Relaxed surfaces of Al2F7 (R3m)

Miller indices refer to the conventional cell with roughly a = 6.8 Å, c = 16.7 Å. A slab's termination, or an adsorbate's site, needn't be the most stable one. Unless it was free, the lattice is the bulk crystal's, which may come from another functional.

A (11-20) slab (12 Al and 42 F atoms), relaxed in r2SCAN with the first 20 atoms held:
54
Lattice="6.8329 0 0 -0.0105 9.6669 0 0 0 25.0474" pbc="T T F"
Al 1.699 2.414 10.812
Al 5.11 7.247 10.816
F 0.428 1.205 11.249
F 2.978 1.208 11.251
F 3.841 8.452 11.257
F 6.378 8.455 11.256
F 5.119 0.581 12.524
F 1.704 3.007 12.524
F 4.594 3.252 12.524
F 5.732 4.058 12.524
F 5.109 6.662 12.524
F 1.693 9.07 12.524
Al 3.401 9.661 12.524
Al 6.816 9.663 12.524
F 0.428 1.205 13.798
F 2.978 1.208 13.797
F 3.841 8.452 13.79
F 6.378 8.455 13.791
Al 1.699 2.414 14.235
Al 5.11 7.247 14.231
F 1.974 1.71 6.219
Al 1.829 2.607 7.556
F 0.489 3.628 7.748
F 6.705 6.067 7.696
F 3.139 3.716 7.834
F 1.186 8.532 8.593
F 2.577 8.336 8.711
F 5.179 4.421 8.983
Al 0.092 5.071 8.998
F 1.784 1.765 9.063
F 1.924 5.452 9.071
F 4.901 7.565 9.163
Al 3.517 4.789 9.321
F 0.552 3.661 10.225
F 3.072 3.481 10.373
F 6.492 6.039 10.425
F 3.863 5.869 10.614
F 3.863 5.869 14.434
F 6.492 6.039 14.623
F 3.072 3.481 14.674
F 0.552 3.661 14.823
Al 3.517 4.789 15.727
F 4.901 7.565 15.885
F 1.784 1.765 15.985
Al 0.092 5.071 16.049
F 1.924 5.452 15.977
F 5.179 4.421 16.065
F 2.577 8.336 16.336
F 1.186 8.532 16.454
F 3.139 3.716 17.213
F 0.489 3.628 17.299
F 6.705 6.067 17.351
Al 1.829 2.607 17.492
F 1.974 1.71 18.829

A (10-11) slab (8 Al and 28 F atoms), relaxed in r2SCAN with the first 15 atoms held:
36
Lattice="6.8329 0 0 -3.4112 5.9205 0 0 0 25.6925" pbc="T T F"
Al -1.699 2.959 10.803
Al -3.405 5.917 10.804
Al 0.01 5.916 10.803
F 1.713 0.474 11.142
F -0.43 4.198 11.139
F 3.866 4.199 11.142
F 6.405 0.247 12.543
F 3.855 0.251 12.543
F 5.129 2.455 12.543
F 2.239 2.655 12.685
F 1.101 3.313 13.15
Al 5.134 0.982 13.598
F -0.43 1.711 14.654
F 3.866 1.714 14.655
F 1.724 5.439 14.654
F -1.7 4.932 6.571
Al -1.7 4.931 8.194
F -1.7 3.412 8.967
F -3.014 5.691 8.967
F -0.384 5.69 8.967
F -0.429 1.719 10.362
F 3.863 1.716 10.361
F 1.718 5.434 10.362
F 1.732 1.52 16.112
F 0.413 3.71 16.066
F 2.969 3.661 16.112
Al 3.414 1.976 16.337
F 6.371 0.267 16.642
Al -0.004 2.004 16.612
Al 1.683 4.923 16.612
F 3.795 0.317 16.786
F 5.041 2.474 16.786
F 0.408 2.133 18.21
F 1.777 4.502 18.21
F -2.116 5.172 18.706
F -0.907 4.473 18.832

A (01-12) slab (12 Al and 42 F atoms), relaxed in r2SCAN with the first 24 atoms held:
54
Lattice="6.8329 0 0 0 6.8382 0 0 0 28.4237" pbc="T T F"
F 1.713 0 11.169
F 3.855 1.273 11.797
F 6.405 1.274 11.793
F 3.855 5.565 11.797
F 6.405 5.564 11.793
F 5.136 3.419 12.418
Al 5.134 1.712 13.002
Al 5.134 5.127 13.002
F 5.129 0 13.596
F 2.239 0 13.841
F 3.866 2.151 14.211
F 6.403 2.153 14.208
F 3.866 4.687 14.211
F 6.403 4.685 14.208
F 1.101 0 14.647
F 1.718 3.419 14.825
Al 0.01 3.419 15.416
Al 3.428 3.419 15.418
F 5.135 3.419 16.003
F 0.444 2.146 16.63
F 2.994 2.145 16.627
F 0.444 4.692 16.63
F 2.994 4.694 16.627
F 1.724 0 17.251
F 2.434 2.229 6.825
F 0.987 4.608 6.827
F 1.715 6.837 7.732
Al 1.835 1.726 8.268
Al 1.592 5.111 8.268
F 5.127 3.423 8.405
F 1.715 3.419 8.93
F 0.437 1.3 9.352
F 3.085 1.297 9.426
F 0.342 5.541 9.426
F 2.99 5.537 9.354
F 5.129 3.42 9.805
F 5.13 0 10
Al 6.828 0.02 10.587
Al 3.433 6.818 10.586
Al 1.741 1.721 17.834
Al 1.701 5.117 17.834
F 1.721 3.419 18.422
F 5.137 3.417 18.617
F 0.425 1.371 18.995
F 3.017 5.466 18.996
F 3.02 1.277 19.069
F 0.422 5.562 19.069
F 5.138 0 19.489
F 5.139 3.409 20.017
Al 6.828 0.123 20.153
Al 3.447 6.717 20.153
F 1.721 0 20.692
F 6.324 0.73 21.593
F 3.951 6.115 21.594
